Relaxed structures: Be3Ti on amorphous ZrO2

The learned potential PET-MAD made the oxide and the electrode by melting and quenching. DFT then relaxed the atoms toward forces of 0.1 eV/Å.

A periodic stack of oxide and electrode (Be86O84Ti29Zr42), relaxed in r2SCAN:
241
Lattice="10.5 0 0 0 10.5 0 0 0 26.7079" pbc="T T T"
Zr 1.886 2.443 0.063
Zr 1.952 8 0.06
O 0.426 9.197 0.229
Zr 9.634 0.261 0.281
Zr 7.369 2.917 0.547
O 3.208 4.032 0.558
Zr 9.816 5.589 0.559
O 3.565 6.526 1.023
O 0.715 3.928 1.147
O 5.683 9.64 1.111
O 3.209 1.273 1.16
O 0.93 6.584 1.286
O 6.211 7.071 1.288
O 3.025 9.087 1.448
O 0.629 1.329 1.496
O 5.855 4.337 1.539
O 8.353 9.264 1.489
O 5.92 1.718 1.602
O 8.587 4.253 1.608
O 8.486 1.462 1.777
Zr 2.268 5.154 2.041
O 8.958 6.658 2.103
Zr 4.586 8.012 2.303
Zr 7.005 0.045 2.499
Zr 2.232 0.339 2.683
Zr 7.167 5.788 2.698
Zr 10.172 2.729 2.884
Zr 9.403 8.311 3.205
Zr 5.26 3.048 3.253
O 0.741 9.341 3.315
O 3.445 4.146 3.438
O 2.827 6.722 3.567
O 5.798 9.16 3.642
O 0.468 4.458 3.682
O 5.398 6.523 3.669
O 3.843 1.524 3.781
O 1.327 1.84 3.918
O 3.273 9.578 3.939
O 6.852 4.15 3.981
O 8.43 9.95 3.971
O 6.359 1.275 4.182
O 7.859 7.208 4.2
O 9.094 2.264 4.489
O 0.05 7.204 4.658
Zr 1.916 8.183 4.686
Zr 4.777 0.052 5.023
Zr 3.975 5.711 5.131
Zr 2.676 2.715 5.262
O 4.736 3.528 5.426
Zr 6.358 7.796 5.394
Zr 8.203 0.814 5.503
Zr 0.124 5.393 5.482
O 4.267 7.932 5.635
O 2.183 4.646 5.843
O 6.574 9.852 5.987
O 8.766 4.905 6.143
O 5.919 5.862 6.12
Zr 6.83 3.959 6.168
O 3.299 0.975 6.315
O 1.968 9.071 6.466
O 9.721 10.468 6.592
O 7.137 2.05 6.809
O 1.217 2.45 6.865
Zr 1.234 0.369 7.107
Be 2.178 5.621 7.154
Be 5.965 9.971 7.423
Ti 3.484 8.111 7.484
Be 4.037 0.471 7.643
Be 8.613 5.459 7.625
Be 6.128 6.075 7.722
Be 9.356 9.81 7.958
Be 0.868 3.035 8.262
Be 6.066 8.096 8.251
Be 3.967 5.684 8.359
Be 8.108 7.595 8.357
Ti 6.545 1.781 8.713
Be 0.416 5.426 8.712
Be 7.079 4.481 8.86
Be 9.075 3.724 9.001
Be 7.39 9.622 9.027
Be 2.308 6.547 9.06
Be 1.05 8.216 9.209
Be 2.632 10.09 9.284
Be 0.434 10.227 9.316
Be 9.607 1.597 9.521
Be 2.346 4.571 9.492
Be 3.929 1.382 9.573
Be 4.995 7.033 9.586
Ti 5.076 9.714 9.686
Ti 4.838 3.866 9.825
Be 1.413 1.257 10.073
Be 3.091 8.112 10.137
Be 6.97 7.777 10.213
Ti 8.88 5.883 10.322
Ti 9.296 8.872 10.271
Be 2.706 2.741 10.52
Ti 0.265 3.673 10.637
Be 7.95 0.703 10.685
Be 6.364 5.633 10.717
Ti 7.577 3.279 10.946
Be 3.684 6.066 10.889
Be 1.3 9.462 11.015
Be 10.276 0.545 11.239
Ti 1.112 6.451 11.218
Be 3.106 0.343 11.362
Ti 5.437 1.655 11.496
Be 6.989 9.499 11.471
Be 2.622 4.373 11.704
Be 8.118 7.763 12.157
Be 1.202 2.099 12.257
Ti 5.525 7.291 12.399
Be 10.468 8.341 12.438
Be 5.09 9.762 12.433
Be 3.349 2.514 12.514
Be 9.33 1.942 12.555
Be 7.31 0.779 12.746
Be 9.283 4.22 12.671
Ti 5.185 4.358 12.66
Be 7.529 5.472 12.684
Ti 2.829 8.432 12.659
Be 8.938 9.893 12.671
Be 9.623 6.362 12.903
Be 3.021 5.949 13.072
Be 3.655 0.477 13.432
Ti 0.937 10.455 13.393
Ti 1.038 4.375 13.701
Be 7.02 9.197 13.805
Be 0.942 6.998 13.891
Ti 7.32 3.045 14.036
Be 7.621 7.119 14.039
Be 5.769 0.529 14.203
Be 2.271 1.964 14.22
Be 4.615 2.314 14.229
Be 3.348 4.005 14.156
Be 6.516 5.401 14.611
Be 4.523 6.043 14.686
Ti 4.461 8.794 14.752
Ti 10.425 2.248 14.855
Ti 9.616 8.54 14.858
Ti 8.36 0.62 14.952
Be 2.74 7.099 14.961
Be 1.646 8.79 15.045
Ti 9.074 5.438 15.114
Be 2.592 5.208 15.672
Be 2.372 3.166 15.915
Be 0.999 0.064 15.994
Ti 3.541 0.71 15.994
Be 6.132 1.832 15.953
Ti 6.515 7.646 16.13
Be 6.164 10.164 16.119
Ti 4.798 3.947 16.212
Be 0.519 4.22 16.238
Ti 0.906 6.724 16.636
Ti 8.513 2.969 16.707
Be 2.567 8.833 16.899
Be 8.347 9.352 16.883
Be 9.717 0.632 17.021
Be 8.84 7.216 16.977
Ti 4.002 6.629 17.088
Ti 7.026 5.151 17.165
Be 7.546 0.811 17.316
Be 1.153 2.017 17.319
Be 0.155 8.926 17.296
Be 4.641 9.188 17.294
Be 9.584 5.264 17.595
Be 5.289 0.95 17.855
Be 3.464 2.435 17.874
Be 6.349 2.886 18.111
Be 10.423 3.506 18.115
Be 6.631 9.566 18.095
Ti 2.084 4.539 18.163
Be 2.793 0.257 18.298
Be 6.647 7.364 18.605
Be 2.03 7.454 18.619
Be 4.732 4.415 18.75
Be 10.201 7.073 18.789
Be 9.588 1.801 18.946
Be 8.341 3.926 18.98
Be 7.062 1.116 19.28
O 2.288 0.174 19.772
O 2.671 7.445 20.016
Zr 1.724 2.112 20.167
O 1.897 4.43 20.213
O 6.651 7.165 20.212
O 4.653 4.987 20.273
O 9.865 6.956 20.277
O 10.092 1.876 20.428
O 8.472 4.302 20.566
O 4.865 9.992 20.56
Zr 10.466 5.017 20.704
Zr 6.758 9.161 20.708
O 7.255 0.864 20.792
Zr 6.568 5.188 20.874
Zr 3.075 9.191 21.038
Zr 3.14 5.887 21.387
O 3.38 2.22 21.465
Zr 5.204 1.258 21.657
Zr 8.478 2.444 21.695
O 6.395 3.08 21.761
O 8.486 8.941 21.776
O 1.174 6.351 22.017
O 1.276 9.261 21.989
Zr 10.235 7.993 22.081
O 4.03 7.53 22.284
O 10.399 3.797 22.447
O 6.222 9.955 22.73
O 2.72 4.657 22.946
O 6.581 5.45 22.932
O 3.491 10.125 22.896
O 1.354 1.543 23.139
O 8.997 1.107 23.189
O 9.557 6.422 23.222
O 4.927 1.966 23.502
Zr 2.992 2.722 23.586
O 8.176 3.4 23.637
Zr 8.108 9.8 23.709
Zr 0.886 5.364 23.935
O 10.14 9.154 23.87
Zr 1.473 10.194 23.926
Zr 6.154 3.517 24.007
Zr 4.627 8.658 24.027
O 7.241 7.977 24.317
Zr 10.001 2.578 24.393
Zr 8.024 5.989 24.457
O 4.425 4.255 24.83
O 1.396 3.483 24.924
O 2.772 8.971 25.056
O 9.733 4.82 25.258
O 1.487 6.57 25.293
O 3.226 1.572 25.384
O 5.51 9.867 25.355
O 0.524 0.965 25.504
O 5.107 7.165 25.521
O 6.86 4.672 25.734
O 6.149 2.156 25.779
O 8.149 10.04 25.751
O 8.968 2.251 26.125
O 8.429 6.88 26.277
Zr 4.83 0.841 26.549
Zr 4.848 5.318 26.495
Zr 6.937 8.394 26.456

A periodic stack of oxide and electrode (Be86O84Ti29Zr42), relaxed in r2SCAN:
241
Lattice="10.5 0 0 0 10.5 0 0 0 26.0966" pbc="T T T"
Zr 6.657 5.401 0.058
Zr 3.699 0.122 0.414
Zr 6.224 8.546 0.393
Zr 7.863 1.772 0.492
O 0.153 5.313 0.729
Zr 3.617 3.529 0.843
O 7.292 3.722 1.132
O 1.76 2.774 1.242
O 6.737 0.092 1.298
Zr 9.886 6.996 1.318
O 4.449 8.955 1.345
O 5.725 6.667 1.376
O 1.907 0.159 1.522
O 9.728 2.683 1.453
O 7.913 8.274 1.538
O 4.441 1.709 1.627
O 1.268 7.624 1.871
O 10.088 0.028 2.103
O 3.969 4.87 2.321
O 8.711 5.68 2.551
Zr 4.023 7.157 2.616
O 7.79 1.642 2.799
Zr 0.798 1.889 2.779
Zr 8.268 9.817 2.83
Zr 8.353 3.636 2.942
Zr 1.043 9.134 3.143
Zr 5.682 1.236 3.226
O 9.659 8.066 3.308
O 3.037 8.819 3.386
O 2.446 2.867 3.89
O 5.816 3.141 3.894
O 10.112 3.088 4.006
O 6.692 10.11 4.051
O 2.831 6.106 4.246
O 5.101 7.571 4.164
O 1.306 0.495 4.293
Zr 3.799 4.337 4.352
Zr 8.775 6.527 4.428
O 4.169 0.616 4.525
O 7.971 4.598 4.781
O 9.239 10.163 4.941
O 1.223 8.468 5.184
Zr 3.769 9.194 5.189
O 10.318 5.83 5.434
O 7.69 7.825 5.449
Zr 2.656 1.713 5.63
O 5.186 5.168 5.829
O 4.253 2.911 5.97
Zr 6.574 3.389 6.021
Zr 10.219 3.765 5.994
Zr 1.686 6.569 5.966
O 1.857 4.379 6.125
Zr 7.535 10.026 6.067
Zr 5.88 7.109 6.201
O 6.489 1.3 6.301
O 5.548 9.226 6.315
Zr 0.379 10.087 6.287
O 3.582 7.472 6.443
O 0.621 1.781 6.45
O 8.561 2.787 6.617
O 2.61 10.341 6.6
Be 4.205 3.098 7.542
Be 5.132 5.132 7.478
Be 2.194 4.461 7.669
O 9.208 10.099 7.703
Be 5.791 8.99 7.862
Be 0.717 1.89 8.031
Be 7.313 5.305 8.045
Ti 5.839 1.135 8.131
Ti 3.46 7.176 8.335
Ti 8.515 3.18 8.478
Be 0.749 7.729 8.523
Ti 2.884 0.15 8.595
Be 6.008 3.66 8.711
Ti 8.549 8.374 8.661
Be 2.62 2.727 8.769
Be 8.451 0.454 8.886
Be 3.856 4.63 9.075
Ti 9.437 5.741 9.103
Be 0.536 3.675 9.284
Be 1.536 5.771 9.346
Ti 5.928 6.761 9.301
Be 4.677 9.099 9.492
Be 6.689 9.871 9.571
Ti 0.284 10.06 9.57
Be 4.439 2.414 9.715
Be 2.232 8.504 9.911
Be 1.382 1.799 9.953
Be 9.833 1.837 10.018
Ti 7.013 1.942 10.435
Be 7.351 4.789 10.351
Be 5.01 0.461 10.525
Be 7.923 7.218 10.71
Be 4.123 7.593 10.736
Be 5.271 4.081 10.806
Ti 10.249 7.688 10.84
Be 0.359 5.029 10.937
Be 8.536 9.555 10.936
Be 3.051 1.191 10.957
Be 9.098 3.699 11.017
Ti 2.625 3.911 11.147
Be 3.584 9.553 11.141
Be 0.459 2.854 11.54
Be 0.968 0.829 11.738
Ti 2.064 6.78 11.702
Ti 6.144 8.895 11.797
Be 1.671 9.198 11.829
Be 4.738 2.24 11.894
Be 8.947 5.706 11.893
Be 4.585 5.883 11.917
Be 6.755 6.325 12.207
Ti 8.902 1.396 12.29
Be 4.239 0.276 12.699
Be 6.301 1.013 12.658
Ti 6.906 3.634 12.662
Be 8.337 7.814 12.776
Be 2.685 2.083 12.876
Be 4.316 3.933 13.001
Ti 10.238 9.635 13.118
Ti 0.498 4.612 13.247
Ti 4.038 8.164 13.175
Be 10.202 7.008 13.369
Be 2.166 10.499 13.379
Be 3.123 5.607 13.528
Be 7.761 9.967 13.546
Be 0.554 1.828 13.66
Be 5.567 5.609 13.847
Be 9.104 3.092 14.046
Be 5.542 10.038 14.142
Be 2.518 3.547 14.348
Be 7.348 1.85 14.414
Ti 4.733 1.929 14.541
Ti 8.282 5.631 14.569
Ti 1.807 7.959 14.582
Ti 6.458 7.842 14.653
Be 3.501 10.243 14.911
Be 6.396 3.709 15.139
Be 4.275 4.427 15.065
Be 2.252 1.619 15.244
Be 0.123 6.083 15.25
Be 4.151 6.561 15.234
Ti 9.102 8.524 15.263
Be 1.118 10.29 15.261
Be 2.258 5.356 15.428
Ti 9.425 0.924 15.488
Be 7.127 10.416 15.497
Ti 0.34 3.344 15.812
Be 6.1 5.672 15.835
Be 4.222 8.455 15.82
Be 8.332 3.295 16.03
Be 5.165 10.347 16.321
Be 6.673 1.886 16.617
Be 4.97 3.259 16.568
Be 2.666 9.607 16.759
Be 7.767 6.915 16.904
Be 9.291 5.02 16.986
Be 4.343 5.302 16.986
Be 0.902 5.351 16.955
Be 0.601 9.096 17.04
Be 1.263 1.171 17.108
Be 3.75 1.258 17.128
Be 10.099 7.052 17.088
Be 6.677 8.942 17.104
Ti 2.682 3.496 17.241
Be 5.428 7.118 17.185
Be 7.964 0.261 17.437
Ti 2.449 7.133 17.396
Be 8.967 8.899 17.702
Ti 6.756 4.488 17.892
Be 10 0.28 18.042
Be 4.506 8.914 18.09
Be 5.912 0.36 18.338
Be 5.109 2.645 18.419
Ti 9.241 2.62 18.39
Be 8.681 5.691 18.924
Be 6.89 7.674 18.86
Be 2.464 9.564 18.944
O 2.612 3.72 19.271
O 2.301 6.823 19.3
Zr 0.957 5.172 19.351
O 5.668 3.548 19.524
O 3.863 8.98 19.603
Zr 1.51 1.943 19.693
O 0.034 3.267 19.791
O 5.876 0.416 19.94
O 8.177 2.034 20.016
O 9.755 6.081 20.05
Zr 8.013 10.471 20.017
O 7.148 8.418 20.166
O 1.959 10.384 20.185
Zr 7.381 3.689 20.823
Zr 3.483 7.229 20.904
O 9.574 9.168 20.944
Zr 4.174 0.14 21.048
Zr 3.98 4.018 21.016
O 5.017 5.92 21.025
O 3.16 2.012 21.145
Zr 8.571 7.319 21.112
O 2.404 5.345 21.439
O 7.68 5.553 21.892
Zr 0.762 9.774 21.858
O 2.034 8.171 22.025
O 0.534 1.369 22.144
O 5.742 3.547 22.075
O 4.784 8.953 22.204
O 8.713 3.199 22.441
O 7.976 0.394 22.554
O 5.113 1.053 22.754
O 7.294 7.997 22.83
O 2.687 10.434 22.814
O 9.669 6.828 22.942
Zr 6.005 6.385 23.016
O 3.444 3.631 23.125
O 3.966 6.678 23.17
Zr 2.403 1.814 23.416
Zr 6.333 10.007 23.414
Zr 9.386 1.548 23.532
Zr 8.936 4.883 23.593
Zr 2.242 5.461 23.742
O 10.334 9.739 23.712
O 0.449 4.499 23.84
Zr 3.189 8.596 23.859
Zr 5.416 2.857 23.996
O 6.808 4.746 24.113
Zr 9.039 8.17 24.321
O 1.964 7.198 24.597
O 0.88 1.72 24.763
O 6.726 1.642 24.862
O 4.844 9.601 24.943
O 9.046 3.231 24.996
O 5.896 7.027 24.98
O 7.468 9.282 24.982
O 3.716 1.816 25.091
O 2.272 9.802 25.29
O 8.532 6.331 25.425
O 9.19 0.719 25.54
O 2.428 4.413 25.506
O 5.101 4.096 25.704
Zr 0.427 3.639 25.943
O 10.123 8.516 26.019
Zr 0.461 10.334 26.04

A periodic stack of oxide and electrode (Be86O84Ti29Zr42), relaxed in r2SCAN:
241
Lattice="10.5 0 0 0 10.5 0 0 0 26.2645" pbc="T T T"
O 3.711 3.253 0.067
Zr 7.776 9.495 0.076
Zr 7.664 2.576 0.209
Zr 6.014 6.412 0.224
Zr 1.707 5.74 0.254
O 0.382 1.045 0.614
O 3.954 6.78 0.614
O 5.73 1.709 0.795
Zr 1.849 2.494 0.879
O 6.401 4.393 0.991
O 8.045 0.77 1.087
O 1.869 7.843 1.136
O 7.774 6.824 1.24
O 10.489 6.146 1.471
O 6.23 9.166 1.456
O 8.902 2.988 1.827
Zr 4.847 3.381 1.78
O 9.088 9.163 1.82
O 2.014 4.35 1.914
Zr 8.786 5.063 1.934
O 3.372 1.563 2.053
Zr 9.658 0.864 2.364
Zr 5.353 0.267 2.471
Zr 0.251 7.974 2.485
O 5.616 6.838 2.587
Zr 3.585 7.514 2.656
O 3.638 9.469 2.673
O 0.904 2.069 2.87
Zr 7.371 8.131 2.949
O 5.82 2.191 3.23
O 0.584 9.969 3.32
O 4.396 4.336 3.491
O 9.938 4.603 3.639
O 7.394 4.703 3.572
O 9.226 7.281 3.636
Zr 2.382 0.595 3.683
O 1.804 7.215 3.69
O 6.868 9.965 3.722
Zr 1.296 3.871 4.002
O 8.753 1.381 4.142
Zr 5.792 5.74 4.4
O 4.38 0.572 4.483
O 4.139 7.04 4.638
O 2.656 2.428 4.659
Zr 8.548 3.36 4.785
O 7.015 7.298 4.831
Zr 4.715 2.658 4.931
O 10.461 3.119 5.495
O 2.262 9.896 5.464
Zr 7.467 0.283 5.601
O 2.024 5.004 5.622
Zr 8.885 6.901 5.7
Zr 2.471 7.002 5.79
O 6.858 2.317 5.886
O 5.171 4.494 5.874
O 0.453 7.518 5.949
O 8.733 9.031 6.015
O 8.075 5.048 6.162
Zr 0.282 9.76 6.167
O 5.897 9.931 6.384
Zr 4.013 10.305 6.638
O 4.275 1.886 6.827
Be 10.3 2.435 6.857
Be 2.128 4.576 7.111
Be 4.781 4.954 7.22
O 3.598 8.163 7.223
Be 0.352 7.473 7.57
Be 9.032 0.96 7.657
Be 7.663 5.353 7.672
Ti 7.147 2.748 7.941
Be 0.518 0.92 8.072
Ti 8.599 8.711 8.089
Be 9.613 4.226 8.198
Be 2.461 8.387 8.325
Be 1.348 2.864 8.414
Ti 3.852 2.663 8.497
Be 0.649 9.422 8.582
Be 9.374 6.368 8.667
Be 3.513 5.178 8.782
Ti 4.697 7.444 8.832
Be 5.773 4.957 8.953
Be 7.632 0.444 9.131
Be 7.252 6.899 9.287
Be 9.677 0.035 9.383
Be 4.472 10.029 9.351
Ti 1.005 5.128 9.461
Be 6.43 9.065 9.505
Ti 2.308 0.631 9.552
Be 0.83 7.684 9.63
Ti 9.797 2.361 9.715
Be 5.547 1.349 9.793
Be 2.715 6.719 10.037
Ti 8.107 4.572 10.076
Be 7.433 2.075 10.438
Be 5.721 3.431 10.371
Be 2.909 8.811 10.359
Be 8.377 9.328 10.439
Be 1.783 2.953 10.505
Be 5.971 5.718 10.852
Be 3.862 2.45 11.061
Be 6.578 10.443 11.096
Ti 9.535 6.968 11.179
Be 4.898 9.088 11.155
Ti 0.446 9.746 11.244
Ti 3.675 4.84 11.254
Be 4.22 0.475 11.371
Be 8.815 0.679 11.389
Be 10.325 4.106 11.364
Be 4.196 7.214 11.438
Be 1.599 7.675 11.578
Ti 6.873 7.842 11.66
Be 2.269 1.32 11.894
Be 0.195 1.81 12.039
Be 5.921 1.837 11.983
Be 1.2 5.756 12.077
Be 7.573 5.467 12.359
Be 8.739 9.176 12.548
Ti 8.424 2.925 12.608
Be 5.932 4.014 12.572
Ti 1.738 3.553 12.922
Be 5.538 6.124 12.881
Ti 2.785 9.547 12.854
Be 5.341 10.077 13.028
Be 7.337 0.432 13.085
Be 2.853 6.972 13.194
Be 4.837 8.051 13.197
Be 9.781 0.352 13.365
Be 8.327 7.118 13.389
Ti 3.966 2.061 13.631
Ti 9.789 5.187 13.558
Ti 0.191 7.916 13.552
Be 1.466 1.157 13.81
Be 6.566 2.408 13.95
Be 10.22 2.302 14.305
Be 1.57 5.63 14.27
Ti 3.923 5.066 14.452
Be 8.25 1.139 14.76
Ti 7.005 5.085 14.812
Ti 7.084 8.68 14.776
Be 1.283 9.719 14.94
Ti 4.107 8.964 15.229
Ti 5.689 0.617 15.291
Be 8.915 6.857 15.353
Be 2.066 7.536 15.361
Be 9.47 9.954 15.378
Be 2.835 0.609 15.523
Be 5.463 3.153 15.458
Ti 1.653 3.373 15.562
Be 0.328 6.157 15.846
Be 0.764 1.051 15.916
Be 5.366 6.824 15.934
Be 7.372 2.465 16.049
Ti 9.359 4.016 15.977
Be 0.165 8.297 15.962
Be 3.776 2.335 16.322
Be 9.366 1.577 16.442
Be 2.269 5.606 16.508
Be 7.29 6.92 16.813
Be 8.886 8.419 16.964
Be 2.193 9.438 16.991
Ti 4.481 4.636 17.058
Be 3.564 7.252 17.115
Be 5.741 8.648 17.112
Ti 7.582 0.064 17.268
Be 4.217 0.343 17.337
Be 5.643 2.112 17.273
Be 0.026 9.988 17.254
Be 9.192 6.228 17.398
Be 2.208 1.391 17.531
Be 0.384 2.636 17.566
Ti 7.079 4.314 17.699
Be 0.616 4.908 17.684
Be 2.336 3.548 17.855
Ti 0.894 7.427 18.077
Be 5.583 6.628 18.227
Be 3.974 2.463 18.6
Be 2.626 5.568 18.596
Be 7.583 8.06 18.609
O 7.76 0.368 19.219
O 7.319 3.484 19.484
Zr 6.269 1.687 19.615
O 5.479 6.652 19.784
O 0.843 7.46 19.962
O 4.423 2.667 20.149
Zr 4.643 4.83 20.076
O 7.532 8.335 20.145
O 2.786 5.568 20.187
O 0.042 10.436 20.332
Zr 5.18 8.573 20.399
Zr 0.743 5.299 20.529
O 5.218 0.109 20.622
O 10.433 3.394 20.659
O 9.216 5.625 20.863
Zr 8.651 10.049 20.898
Zr 8.413 3.701 21.164
O 3.404 8.189 21.231
Zr 1.395 9.059 21.202
O 2.429 0.331 21.277
Zr 0.655 1.64 21.583
O 6.798 5.124 21.613
O 8.873 1.587 21.675
Zr 7.899 6.908 21.749
Zr 4.007 1.474 21.855
O 2.358 2.724 21.94
O 9.459 8.397 21.949
O 6.327 2.394 21.963
O 6.017 7.865 22.217
O 4.29 5.112 22.265
O 1.365 5.18 22.551
O 7.365 10.117 22.582
O 1.428 7.857 22.829
Zr 3.089 6.621 22.875
O 0.367 10.496 22.905
O 8.249 3.773 23.237
Zr 5.902 4.219 23.295
Zr 7.589 1.465 23.423
O 4.564 0.317 23.478
O 0.361 2.684 23.516
O 4.177 2.877 23.616
O 8.833 6.483 23.554
Zr 2.245 3.632 23.829
Zr 5.775 9.161 23.777
Zr 10.239 8.066 23.938
O 3.965 8.058 24.148
Zr 9.721 4.702 24.423
O 6.389 2.672 24.72
O 5.934 5.51 24.74
O 2.789 5.564 24.66
Zr 0.335 0.774 24.79
O 6.666 0.17 24.997
O 8.923 1.756 24.984
O 9.303 9.489 25.019
O 2.249 1.665 25.091
O 0.306 6.468 25.121
O 1.327 9.352 25.075
Zr 4.572 1.531 25.269
O 6.602 8.072 25.3
O 0.967 3.965 25.698
Zr 2.994 8.72 25.813
O 8.697 4.486 26.033
O 4.086 10.244 26.178

A periodic stack of oxide and electrode (Be86O84Ti29Zr42), relaxed in r2SCAN:
241
Lattice="10.5 0 0 0 10.5 0 0 0 25.9557" pbc="T T T"
Zr 3.253 7.489 0.225
Zr 6.611 5.786 0.39
Zr 8.534 9.085 0.416
O 2.267 0.482 0.481
Zr 9.672 4.142 0.49
O 4.545 9.112 0.46
O 1.008 2.826 0.731
O 8.081 2.453 0.751
O 1.528 8.277 0.899
O 0.58 5.389 1.02
O 10.175 0.04 1.11
Zr 5.979 2.467 1.151
O 4.831 6.416 1.173
O 7.035 7.844 1.197
O 8.271 5.393 1.688
O 9.539 7.898 1.713
O 4.973 0.891 1.798
O 3.068 4.042 1.798
O 7.605 10.272 1.773
O 5.949 4.335 2.117
Zr 1.532 9.914 2.105
Zr 5.673 9.508 2.251
Zr 0.646 6.773 2.449
Zr 9.053 1.235 2.48
O 2.769 6.85 2.515
O 9.719 3.26 2.573
Zr 1.559 3.074 2.787
Zr 4.204 5.365 2.822
O 7.159 2.186 3.08
Zr 8.02 7.305 3.124
O 3.498 9.584 3.137
O 0.71 1.106 3.183
Zr 7.852 4.098 3.316
O 6.076 8.048 3.622
O 1.091 8.581 3.6
O 1.378 4.761 3.844
O 3.027 2.201 3.969
O 9.805 6.502 3.99
O 5.956 0.031 4.214
O 7.24 5.754 4.245
O 8.923 0.862 4.42
Zr 2.966 7.861 4.495
O 4.051 6.204 4.592
O 8.419 8.616 4.615
Zr 3.887 0.548 4.682
O 8.491 3.524 5.144
O 6.01 3.522 5.227
Zr 7.121 1.701 5.263
Zr 0.321 0.859 5.375
Zr 6.517 8.8 5.586
O 4.366 8.923 5.631
O 2.187 10.394 5.628
Zr 1.009 4.755 5.848
O 1.485 7.006 5.773
Zr 9.796 7.67 5.921
O 0.601 2.783 6.052
O 5.044 1.353 6.185
Zr 7.469 4.954 6.286
O 7.626 7.098 6.446
O 10.255 9.67 6.43
O 7.309 10.489 6.521
O 2.834 4.463 6.67
O 9.825 5.642 6.663
Zr 4.615 3.365 6.791
O 5.601 5.14 7.111
Be 4.096 8.764 7.162
Be 1.897 7.31 7.255
Ti 8.959 0.024 7.69
Ti 1.517 10.121 7.681
Ti 5.757 0.349 7.965
Ti 0.31 2.22 7.982
Be 7.708 7.191 8.016
Be 2.639 5.029 8.127
Be 7.487 2.746 8.423
Be 5.682 8.118 8.535
Ti 10.163 5.92 8.627
Be 3.606 1.274 8.692
Be 3.704 7.306 8.676
Be 9.39 8.325 8.916
Ti 5.493 5.259 8.999
Be 7.385 9.172 9.028
Be 7.953 5.093 9.148
Be 3.802 9.618 9.114
Be 5.417 2.491 9.308
Be 3.445 3.4 9.495
Ti 1.401 8.024 9.509
Be 8.924 1.562 9.59
Be 1.226 3.967 9.7
Be 0.159 0.176 9.751
Be 2.031 1.772 9.818
Be 9.501 3.652 9.78
Be 6.986 0.895 10.101
Be 5.692 9.306 10.261
Be 4.995 7.24 10.406
Be 8.775 9.787 10.407
Be 0.227 2.174 10.548
Ti 3.018 5.79 10.452
Ti 7.428 7.266 10.59
Be 2.165 10.295 10.551
Ti 7.212 3.588 10.827
Be 9.867 7.475 10.773
Ti 4.475 0.77 11.043
Be 9.034 5.361 11.036
Be 0.631 5.745 10.963
Be 3.467 8.538 11.002
Be 4.691 3.487 11.279
Be 2.493 3.678 11.521
Be 5.526 5.648 11.673
Be 0.457 9.204 11.771
Be 7.079 9.792 11.839
Ti 8.802 1.28 12.013
Be 2.463 1.673 11.996
Be 0.649 0.81 12.097
Be 1.706 7.436 12.063
Be 6.278 1.936 12.221
Be 5.399 8.441 12.336
Ti 10.478 3.614 12.42
Be 8.934 8.899 12.373
Be 3.782 6.922 12.498
Be 1.794 5.421 12.667
Be 3.86 4.85 12.848
Be 7.563 5.43 12.835
Be 5.866 3.995 13.041
Ti 9.944 6.554 12.989
Be 7.406 7.623 13.144
Ti 2.696 9.958 13.057
Be 7.964 3.331 13.173
Be 5.686 0.096 13.345
Ti 4.218 2.038 13.718
Be 2.291 3.682 13.711
Be 10.305 10.239 13.682
Be 1.593 1.609 13.944
Be 8.128 10.345 13.934
Be 0.899 8.356 14.008
Be 7.104 1.707 14.135
Be 4.106 8.195 14.102
Ti 5.494 6.236 14.35
Be 9.153 8.369 14.474
Ti 9.57 2.045 14.572
Be 9.074 4.569 14.612
Be 0.645 4.609 14.697
Ti 2.447 6.405 14.818
Be 8.048 6.459 14.817
Be 4.111 4.206 14.851
Be 4.427 9.986 14.971
Ti 6.609 8.838 15.274
Ti 6.64 3.877 15.449
Be 10.305 6.523 15.406
Be 0.959 0.222 15.498
Be 5.747 0.988 15.466
Be 2.594 9.034 15.607
Be 3.045 0.769 15.738
Be 9.373 10.071 15.674
Ti 1.954 2.906 16.073
Be 4.373 7.861 16.088
Be 0.502 8.508 16.157
Be 7.772 0.91 16.3
Be 4.448 2.523 16.322
Be 8.762 7.66 16.456
Be 10.213 3.596 16.579
Be 6.847 6.402 16.613
Be 8.855 5.342 16.773
Be 9.979 1.374 16.926
Be 8.344 2.923 16.901
Be 1.119 5.192 16.873
Ti 4.546 5.149 17.108
Be 6.331 2.148 17.353
Ti 4.91 10.262 17.378
Be 7.263 8.533 17.481
Be 10.384 6.893 17.591
Ti 2.458 7.257 17.588
Ti 1.759 10.073 17.882
Be 3.106 1.743 18.025
Be 6.995 4.495 17.973
Ti 9.395 9.379 18.114
Ti 5.397 7.543 18.215
Be 0.917 2.373 18.286
Be 4.758 3.065 18.495
Be 8.349 1.432 18.596
Ti 8.226 6.874 18.942
O 3.9 6.226 19.105
O 2.349 8.361 19.129
Zr 2.545 4.344 19.212
O 4.955 9.304 19.272
O 0.41 9.83 19.278
O 8.413 0.067 19.409
Zr 9.703 4.39 19.379
O 3.591 2.455 19.506
O 7.584 4.808 19.459
O 8.773 2.417 19.812
O 0.815 2.964 19.755
O 6.437 7.176 19.963
Zr 4.287 0.68 20.16
Zr 5.655 5.23 20.151
Zr 0.465 7.877 20.181
Zr 6.97 9.294 20.175
O 9.645 6.317 20.365
Zr 10.334 0.884 20.526
Zr 3.877 7.952 20.635
O 6.188 0.768 20.917
O 3.064 9.907 21.09
Zr 7.412 2.285 21.304
O 2.414 4.62 21.301
O 5.793 3.648 21.411
O 0.205 9.445 21.618
O 2.141 7.485 21.706
O 1.238 1.361 21.839
O 9.786 3.966 21.783
O 4.653 6.224 21.945
O 7.913 8.667 21.863
O 5.332 8.769 21.865
O 8.797 0.906 22.159
Zr 1.17 3.335 22.244
O 7.366 5.835 22.521
Zr 2.19 9.467 22.889
Zr 6.503 7.638 23.023
Zr 9.419 5.609 23.139
O 7.308 3.019 23.205
Zr 2.793 6.002 23.161
O 9.988 7.455 23.234
Zr 9.315 9.397 23.151
Zr 5.821 4.518 23.417
O 0.983 5.041 23.523
O 3.853 4.235 23.676
O 3.555 0.113 23.771
O 2.98 7.919 24.109
O 0.707 10.007 24.125
O 1.778 2.47 24.201
O 5.775 6.383 24.537
O 7.756 8.483 24.496
Zr 7.907 1.872 24.698
O 9.761 2.753 24.816
O 8.969 0.168 24.876
O 8.715 5.328 25.031
Zr 0.579 1.165 25.289
O 2.815 5.74 25.333
O 6.197 1.054 25.378
O 6.312 3.963 25.422
Zr 4.171 0.483 25.568
Zr 2.668 3.74 25.566
O 4.165 2.53 25.928
